Relaxed structures: amorphous Ge35Se50Te15

A learned potential made each cell by melting and quenching, and DFT then relaxed it at 0 K.

A cell of the glass, with its volume free (Ge35Se50Te15), relaxed in r2SCAN+rVV10:
100
Lattice="14.422 0 0 0 14.422 0 0 0 14.422" pbc="T T T"
Se 14.175 7.345 0.034
Se 7.332 1.25 0.139
Se 7.688 5.002 0.234
Ge 0.161 5.028 0.251
Ge 11.872 7.044 0.478
Se 11.031 9.243 0.481
Ge 8.938 3.004 0.639
Ge 3.626 10.971 0.762
Se 10.492 0.282 1.048
Se 7.419 8.399 1.143
Se 12.719 3.865 1.379
Ge 12.264 12.915 1.525
Se 2.059 4.693 1.605
Se 1.51 10.175 1.623
Te 0.034 0.115 1.909
Ge 9.378 9.099 2.206
Se 4.161 7.412 2.385
Se 11.638 5.864 2.554
Se 5.182 11.309 2.591
Se 5.664 3.934 2.84
Ge 5.824 9.038 2.815
Te 9.417 2.712 3.181
Ge 2.243 8.53 3.156
Se 9.392 11.145 3.399
Se 2.976 1.403 3.557
Se 6.623 0.018 3.704
Se 0.716 6.968 3.888
Te 13.378 10.541 3.913
Ge 5.215 1.932 3.967
Se 10.227 7.695 3.975
Te 7.731 4.693 4.1
Ge 2.815 13.311 4.201
Ge 13.617 0.579 4.271
Se 13.82 2.924 4.702
Ge 11.029 9.937 4.713
Se 11.367 14.26 4.74
Se 6.803 8.489 4.925
Se 2.277 10.128 5.108
Ge 0.131 8.714 5.621
Se 10.862 4.586 6.046
Te 0.748 13.844 6.035
Ge 6.118 14.302 6.03
Te 5.999 10.493 6.236
Se 2.432 4.199 6.254
Se 5.581 2.23 6.351
Ge 2.984 1.679 6.482
Se 4.091 13.225 6.526
Ge 12.864 12.221 6.579
Ge 12.559 2.972 6.686
Se 3.578 7.151 6.659
Ge 11.213 0.921 6.906
Ge 3.669 9.485 6.998
Se 10.567 10.548 7.027
Se 8.986 1.74 7.067
Se 12.792 7.19 7.384
Se 8.917 7.576 7.6
Te 8.13 13.778 7.56
Ge 10.693 6.036 7.939
Se 14.214 10.695 8.09
Se 6.334 5.248 8.217
Ge 12.312 9.354 8.286
Ge 2.009 3.875 8.487
Ge 4.462 6.595 8.794
Te 12.001 13.821 8.809
Te 13.848 3.228 9.041
Se 3.037 1.847 9.178
Ge 0.725 0.539 9.278
Ge 3.029 9.775 9.457
Te 8.191 11.018 9.634
Se 10.049 4.59 9.75
Ge 8.98 8.559 9.785
Se 2.711 5.525 10.042
Se 5.046 8.531 10.04
Ge 7.764 5.217 10.141
Se 3.254 12.087 10.054
Te 11.439 8.721 10.67
Te 1.274 8.521 10.939
Se 7.061 3.263 11.289
Se 7.796 7.224 11.424
Ge 10.117 11.722 11.534
Se 9.574 14.382 11.467
Se 0.876 0.289 11.776
Se 5.826 13.427 11.793
Te 14.374 10.723 11.914
Ge 1.829 12.549 11.991
Ge 6.273 10.94 12.112
Se 12.264 2.251 12.419
Se 0.94 4.023 12.674
Se 11.032 5.824 13.017
Ge 7.758 13.916 12.982
Se 4.505 5.981 13.108
Ge 6.023 4.152 13.224
Ge 11.268 0.243 13.257
Se 4.474 9.726 13.439
Se 12.553 12.727 13.419
Se 4.511 2.458 13.944
Ge 11.115 3.64 13.936
Ge 3.006 4.278 13.869
Te 8.387 11.571 13.876
Te 2.881 13.277 14.288

A cell of the glass, with its volume free (Ge35Se50Te15), relaxed in r2SCAN+rVV10:
100
Lattice="14.4048 0 0 0 14.4048 0 0 0 14.4048" pbc="T T T"
Ge 0.491 3.108 0.536
Se 6.147 3.516 0.461
Te 3.928 8.221 0.551
Ge 1.747 6.825 0.737
Se 12.957 4.456 0.869
Te 5.904 13.99 0.9
Ge 14.153 12.347 1.326
Se 9.316 1.14 1.553
Se 9.59 4.903 1.759
Ge 11.223 11.447 1.797
Se 12.218 13.678 1.766
Ge 8.052 3.106 1.888
Se 11.074 7.893 2.138
Se 13.301 10.394 2.442
Te 1.818 13.302 2.572
Se 1.101 2.467 2.744
Se 6.913 7.596 2.758
Se 0.943 6.485 2.963
Ge 9.139 6.886 3.045
Se 4.398 4.792 3.051
Te 5.538 11.344 3.151
Te 2.746 10.825 3.344
Se 9.439 11.148 3.3
Ge 2.082 4.46 3.534
Se 11.256 2.156 4.097
Se 7.182 3.043 4.136
Ge 7.258 9.467 4.332
Ge 11.885 7.919 4.519
Se 3.468 7.873 5.074
Ge 11.189 10.518 5.053
Ge 9.171 2.233 5.173
Ge 4.175 5.579 5.312
Se 9.623 7.19 5.349
Se 12.082 12.783 5.337
Se 8.354 14.3 5.492
Se 12.961 5.11 5.575
Se 0.388 10.11 5.8
Se 2.258 4.25 5.875
Ge 4.649 11.602 5.943
Se 4.585 0.61 6.011
Ge 12.034 2.979 6.241
Te 5.359 8.942 6.395
Se 1.256 13.48 6.688
Ge 10.264 13.184 6.756
Se 13.577 1.354 6.897
Te 6.207 4.979 6.869
Ge 2.185 11.238 7.111
Se 9.8 3.206 7.218
Ge 6.503 14.25 7.164
Te 9.589 10.711 7.308
Se 6.486 11.979 7.647
Ge 13.349 6.12 7.699
Ge 2.942 0.305 7.818
Ge 0.063 9.011 7.841
Se 12.2 8.224 8.014
Se 1.155 6.906 8.067
Ge 13.465 12.542 8.749
Se 2.299 2.3 8.833
Se 10.791 14.216 8.782
Te 7.694 8.118 8.991
Se 6.922 1.154 9.08
Ge 14.257 1.776 9.325
Te 4.819 4.899 9.259
Se 0.968 10.613 9.344
Te 12.436 4.437 9.474
Se 3.603 13.201 9.539
Ge 9.838 12.131 9.821
Ge 10.417 6.299 9.919
Se 8.674 4.404 10.305
Ge 6.867 6.025 10.395
Se 0.003 13.977 10.411
Ge 5.38 14.397 10.504
Se 12.003 10.985 10.573
Se 4.592 9.35 10.92
Se 8.539 9.295 11.09
Te 0.24 4.803 11.429
Se 6.726 12.706 11.541
Te 1.03 8.355 11.935
Se 4.395 1.591 11.991
Se 11.332 2.976 12.169
Ge 6.495 8.899 12.244
Se 8.213 1.497 12.332
Te 10.949 6.882 12.524
Se 11.179 14.172 12.463
Se 6.496 6.543 12.691
Ge 12.056 11.97 12.74
Ge 9.1 4 12.823
Ge 3.148 9.559 12.834
Ge 12.533 4.898 12.979
Se 3.164 11.919 13.295
Se 14.335 11.932 13.383
Ge 5.499 12.151 13.508
Ge 6.161 1.529 13.572
Se 0.172 1.187 13.693
Te 2.275 4.62 13.745
Ge 8.92 14.036 13.902
Se 10.539 10.698 14.052
Se 14.323 7.956 14.167
Ge 12.086 1.403 14.281
Se 6.599 10.146 14.283

A cell of the glass, with its volume free (Ge35Se50Te15), relaxed in r2SCAN+rVV10:
100
Lattice="14.5571 0 0 0 14.5571 0 0 0 14.5571" pbc="T T T"
Se 13.545 3.58 0.075
Se 10.411 5.767 0.057
Te 7.557 0.42 0.38
Ge 3.007 4.038 0.537
Se 13.757 7.584 0.972
Ge 0.306 13.038 1.036
Se 5.228 4.494 1.273
Te 5.699 13.244 1.541
Te 1.642 10.66 1.603
Se 3.776 0.375 1.665
Se 10.059 2.876 1.653
Se 5.05 9.338 1.797
Ge 14.118 3.503 2.384
Ge 8.902 0.942 2.54
Se 1.95 3.094 2.458
Te 9.005 9.741 2.585
Te 10.655 7.655 3.174
Ge 6.753 8.69 3.344
Se 13.449 5.42 3.647
Te 10.185 13.55 3.655
Se 13.198 1.862 3.847
Se 7.251 1.9 3.953
Se 6.567 6.435 4.132
Se 12.298 11.345 4.212
Te 3.456 12.109 4.4
Se 14.544 8.551 4.509
Ge 0.351 11.273 4.472
Te 1.594 14.142 4.514
Se 9.989 4.38 4.617
Ge 12.203 9.078 4.732
Ge 12.266 3.801 4.954
Se 5.521 9.662 5.139
Se 2.731 6.865 5.317
Ge 8.688 2.686 5.684
Se 5.146 3.998 5.738
Ge 4.973 7.379 5.693
Se 6.855 13.216 5.88
Se 1.56 3.179 6.086
Ge 9.197 13.646 6.123
Ge 3.179 10.63 6.859
Se 11.947 8.486 7.015
Ge 14.371 8.568 6.979
Se 13.465 0.459 7.072
Se 9.852 1.184 7.071
Ge 7.152 4.011 7.056
Ge 1.113 14.041 7.114
Se 8.186 6.181 7.3
Ge 3.57 3.248 7.363
Te 0.631 11.379 7.391
Se 10.458 12.107 7.437
Te 12.484 4.179 7.488
Ge 1.642 6.61 7.607
Ge 14.458 2.52 7.701
Se 6.854 9.796 7.934
Ge 6.276 12.074 7.901
Se 4.383 1.219 8.15
Ge 4.789 7.075 8.279
Se 4.011 12.297 8.517
Se 3.422 5.081 8.926
Se 2.885 8.386 8.903
Ge 2.449 0.161 9.304
Se 6.923 3.477 9.382
Ge 7.876 5.639 9.571
Ge 9.438 11.958 9.646
Se 7.331 13.069 9.792
Se 13.32 6.921 9.891
Se 12.774 10.736 9.901
Te 0.989 2.538 9.999
Te 9.407 9.457 10.284
Se 6.163 7.187 10.363
Ge 6.749 9.815 10.415
Se 9.927 5.961 10.679
Se 13.737 14.138 10.699
Ge 13.316 8.878 11.223
Se 10.265 13.175 11.537
Ge 12.504 12.385 11.624
Te 13.71 5.349 11.899
Se 0.903 9.083 12.242
Se 10.648 2.592 12.282
Se 5.037 14.256 12.385
Te 3.785 6.385 12.486
Ge 14.221 0.925 12.687
Ge 9.57 4.674 12.653
Se 11.486 8.665 12.71
Se 7.308 3.929 12.853
Se 2.968 2.682 13.085
Se 4.191 10.329 13.052
Se 1.453 13.596 13.352
Ge 5.487 12.241 13.539
Ge 12.421 6.753 13.721
Ge 5.908 5.626 13.831
Se 7.606 11.189 13.817
Ge 3.296 0.475 13.868
Se 7.44 7.482 13.893
Te 12.868 11.488 14.228
Se 12.314 0.06 14.315
Ge 6.071 9.37 14.251
Se 2.118 6.106 14.425
Ge 0.088 9.534 14.443
Ge 11.512 2.229 14.465

A cell of the glass, with its volume free (Ge35Se50Te15), relaxed in r2SCAN+rVV10:
100
Lattice="14.4741 0 0 0 14.4741 0 0 0 14.4741" pbc="T T T"
Ge 1.974 7.551 0.062
Se 6.717 12.193 0.15
Se 2.784 10.74 0.375
Se 8.896 6.811 0.704
Ge 5.384 14.052 0.7
Se 6.45 1.71 0.883
Te 10.19 0.06 0.965
Se 0.762 13.869 1.431
Ge 6.644 6.667 1.474
Se 10.23 10.195 1.624
Te 12.498 6.606 1.763
Se 2.924 2.562 1.997
Te 5.607 8.988 2.076
Ge 11.283 12.305 2.435
Ge 10.092 6.133 2.649
Ge 2.501 0.297 2.776
Se 4.519 13.538 2.87
Se 9.863 3.782 3.23
Se 6.31 5.054 3.185
Ge 14.146 13.718 3.545
Se 12.485 1.009 3.671
Se 2.771 6.163 3.665
Se 13.228 11.594 3.83
Ge 2.416 3.812 3.926
Se 14.353 4.018 3.935
Te 13.387 8.115 3.861
Se 9.567 13.003 4.131
Se 9.293 7.573 4.396
Ge 0.594 6.304 4.625
Ge 5.369 9.388 4.682
Te 2.792 9.965 4.688
Se 6.987 11.151 4.757
Ge 7.334 6.352 4.906
Se 1.501 14.449 4.908
Te 3.902 2.569 5.627
Ge 10.039 3.898 5.572
Ge 12.106 0.908 6.009
Se 5.856 7.61 6.215
Ge 10.323 12.343 6.25
Ge 13.669 4.085 6.323
Se 11.682 5.373 6.444
Se 9.916 1.736 6.469
Se 7.868 4.604 6.534
Se 14.084 9.322 6.669
Se 10.357 10.053 6.694
Te 4.821 13.54 6.875
Se 0.757 5.719 6.997
Ge 6.857 11.919 7.045
Ge 1.843 9.917 7.111
Se 12.344 13.328 7.091
Se 13.762 2.014 7.37
Se 8.712 13.246 7.767
Te 2.878 3.246 8.114
Se 1.791 12.038 8.211
Se 3.007 8.366 8.468
Ge 12.44 9.139 8.55
Se 6.607 10.211 8.608
Se 9.828 7.577 8.735
Ge 8.355 5.804 8.833
Se 6.935 2.32 8.855
Ge 9.088 10.042 9.032
Ge 4.666 1.834 9.328
Se 4.497 13.929 9.378
Te 5.924 6.107 9.754
Se 9.736 4.184 9.96
Ge 0.676 11.062 10.047
Se 12.833 11.123 10
Te 14.095 7.218 10.128
Ge 1.696 8.792 10.423
Te 1.396 0.378 10.553
Se 14.379 3.687 10.691
Te 11.523 0.548 11.079
Ge 6.804 2.662 11.214
Se 4.451 2.715 11.533
Ge 13.834 1.559 11.635
Se 4.419 11.246 11.557
Se 7.709 0.476 11.863
Ge 8.424 4.425 11.945
Se 0.912 12.714 11.92
Ge 7.069 6.578 12.062
Te 3.322 7.626 12.112
Te 7.633 9.11 12.133
Ge 6.923 12.221 12.146
Se 9.72 11.883 12.336
Se 10.91 8.585 12.417
Ge 13.064 7.626 12.52
Ge 14.218 4.266 13.042
Se 12.186 5.477 13.115
Ge 3.025 12.275 13.161
Ge 11.187 13.568 13.222
Ge 4.79 9.625 13.487
Se 3.628 0.044 13.626
Se 9.52 3.432 13.779
Se 13.975 2.079 13.943
Te 5.344 5.686 13.905
Se 14.464 8.88 13.897
Ge 10.958 10.473 13.884
Se 12.844 11.958 13.912
Ge 8.39 1.329 14.017
Se 1.426 5.126 14.393

A cell of the glass, with its volume free (Ge35Se50Te15), relaxed in r2SCAN+rVV10:
100
Lattice="14.5818 0 0 0 14.5818 0 0 0 14.5818" pbc="T T T"
Se 0.776 12.391 0.012
Te 10.063 9.697 0.236
Se 12.589 14.251 0.186
Ge 13.74 5.499 0.632
Te 0.351 3.055 0.922
Ge 8.707 0.122 1.079
Te 12.486 10.397 1.364
Se 5.121 13.06 1.415
Se 2.868 9.812 1.634
Se 4.4 2.862 1.681
Se 11.642 5.082 1.946
Te 5.138 6.508 2.237
Se 10.125 1.543 2.254
Ge 2.283 4.378 2.265
Se 8.101 12.777 2.326
Ge 4.437 0.564 2.449
Ge 11.639 14.244 2.396
Se 2.092 0.2 2.589
Te 0.454 6.833 2.712
Te 9.528 7.624 3.093
Ge 4.403 8.788 3.119
Ge 10.215 12.429 3.424
Se 6.417 9.964 3.636
Se 7.682 4.002 3.742
Ge 7.286 6.359 3.745
Se 13.435 0.104 3.851
Te 0.534 11.153 3.861
Ge 5.356 3.301 4.006
Te 12.197 4.021 4.179
Ge 2.146 13.141 4.263
Ge 10.057 9.903 4.367
Se 5.592 0.932 4.483
Te 12.469 8.917 4.695
Te 1.75 3.373 4.841
Ge 14.576 5.341 4.759
Se 3.062 8.39 5.017
Se 4.249 12.29 4.968
Se 9.927 13.831 5.405
Ge 4.133 4.79 5.782
Se 10.766 5.207 5.908
Ge 6.812 9.199 5.856
Ge 12.229 14.085 5.852
Se 6.842 6.834 6.041
Ge 3.524 10.382 6.214
Se 1.219 14.123 6.222
Ge 0.329 11.924 6.329
Se 8.838 10.325 6.368
Ge 12.063 7.138 6.557
Se 14.31 6.319 6.894
Se 12.895 1.371 7.119
Se 12.709 12.057 7.079
Te 5.637 3.18 7.424
Se 5.39 9.96 7.608
Se 6.934 13.45 7.633
Se 1.696 10.558 7.717
Se 10.937 7.911 8.406
Se 9.498 2.039 8.572
Ge 11.525 0.882 8.992
Ge 8.568 14.485 8.994
Se 3.501 0.144 9.143
Ge 4.043 2.486 9.334
Se 10.603 13.276 9.264
Se 1.933 3.679 9.413
Se 11.547 4.477 9.375
Ge 5.614 13.704 9.619
Se 1.438 7.519 9.824
Se 4.828 6.251 9.971
Ge 12.399 6.72 10.142
Se 8.181 4.837 10.45
Ge 2.661 5.619 10.679
Se 5.251 11.569 10.698
Se 7.207 0.342 10.89
Se 12.938 1.146 10.877
Se 1.633 11.261 11.139
Ge 12.345 3.413 11.288
Ge 6.038 4.81 11.406
Se 8.725 11.335 11.368
Se 4.868 2.734 11.563
Ge 1.803 8.941 11.702
Se 12.532 11.358 11.88
Se 14.12 4.726 12.072
Se 10.884 7.121 12.129
Ge 9.545 5.234 12.365
Se 3.988 8.507 12.478
Ge 6.728 11.907 12.55
Ge 1.298 3.144 12.763
Se 3.559 14.27 12.853
Se 10.711 3.261 13.009
Se 2.535 5.336 13.038
Ge 10.437 11.497 13.002
Ge 2.66 12.048 13.165
Se 0.218 8.528 13.447
Te 10.374 14.138 13.529
Se 5.833 5.588 13.639
Ge 13.875 10.697 13.753
Ge 5.711 13.883 13.833
Ge 4.009 10.17 14.148
Te 7.041 1.517 14.275
Te 6.58 10.087 14.436
Te 8.164 5.12 14.569

A cell of the glass, with its volume free (Ge35Se50Te15), relaxed in r2SCAN+rVV10:
100
Lattice="14.5179 0 0 0 14.5179 0 0 0 14.5179" pbc="T T T"
Te 2.938 12.463 0.292
Ge 5.339 3.361 0.396
Ge 11.145 12.481 0.409
Ge 0.07 4.342 0.647
Se 0.08 1.938 0.762
Se 2.211 5.298 1.115
Se 6.309 11.622 1.277
Ge 2.217 10.222 1.433
Se 5.665 7.006 1.458
Te 12.581 5.484 1.828
Ge 7.922 6.216 1.806
Se 11.211 2.057 1.958
Ge 14.021 12.762 2.082
Te 14.198 9.926 2.243
Ge 8.875 2.541 2.251
Se 9.155 8.171 2.499
Se 4.888 2.874 2.697
Se 11.493 12.528 2.808
Se 7.876 0.581 3.078
Ge 2.975 4.245 3.126
Se 3.542 9.584 3.272
Se 8.384 4.537 3.467
Te 7.627 11.29 3.503
Ge 11.374 0.363 3.609
Se 4.114 13.488 3.615
Te 14.012 6.502 3.932
Se 1.345 2.764 4.012
Se 13.559 0.186 4.529
Se 3.494 6.09 4.483
Ge 3.239 11.527 4.592
Ge 8.891 8.055 4.876
Ge 14.47 10.079 4.946
Ge 5.963 12.737 4.973
Te 9.377 0.471 5.237
Ge 0.078 4.357 5.308
Se 1.098 12.126 5.372
Se 12.192 10.324 5.594
Se 6.834 7.017 5.687
Se 10.4 6.522 5.844
Se 12.467 3.465 5.955
Se 0.957 8.301 6.084
Te 8.816 10.267 6.249
Se 6.402 0.123 6.365
Se 4.761 11.168 6.366
Ge 13.182 1.296 6.617
Ge 3.463 5.065 6.632
Se 4.609 3.02 6.688
Ge 8.522 6.076 7.241
Se 1.146 4.95 7.33
Se 11.424 14.361 7.375
Ge 6.693 8.899 7.555
Se 0.732 0.83 7.692
Ge 2.077 9.728 7.811
Te 8.366 3.608 7.902
Ge 12.392 9.712 7.939
Se 4.54 6.455 8.161
Se 12.479 7.451 8.499
Ge 5.643 13.93 8.516
Se 14.369 10.882 8.711
Ge 5.607 3.83 8.819
Se 3.366 13.627 8.877
Se 7.083 12.086 9.048
Se 8.198 7.487 9.094
Te 10.639 10.685 9.634
Ge 0.614 2.091 9.712
Se 13.378 3.695 9.665
Te 2.03 7.745 9.724
Te 11.174 0.1 9.924
Se 6.138 1.3 9.881
Se 2.746 3.117 10.067
Ge 10.893 7.958 10.35
Ge 11.454 2.579 10.552
Te 9.856 4.639 10.576
Ge 0.325 9.414 10.637
Ge 3.807 0.748 10.787
Se 4.345 10.147 11.04
Ge 6.3 11.488 11.23
Se 0.419 0.623 11.589
Se 0.916 11.401 11.855
Se 13.075 8.547 12.005
Ge 12.3 10.901 12.255
Se 3.601 5.805 12.398
Te 8.259 10.256 12.412
Se 7.075 6.067 12.511
Se 6.036 13.393 12.616
Ge 2.552 3.511 12.704
Se 11.513 1.77 12.818
Se 14.227 4.53 12.767
Ge 2.899 10.666 12.885
Ge 13.84 2.159 13.049
Te 11.06 5.488 13.195
Se 4.373 1.847 13.453
Ge 5.287 5.657 14.003
Ge 7.651 12.26 13.991
Ge 8.675 5.398 14.091
Se 2.555 8.679 14.193
Se 9.404 13.862 14.17
Te 7.938 2.796 14.339
Se 10.986 10.219 14.342
Se 13.287 13.198 14.262
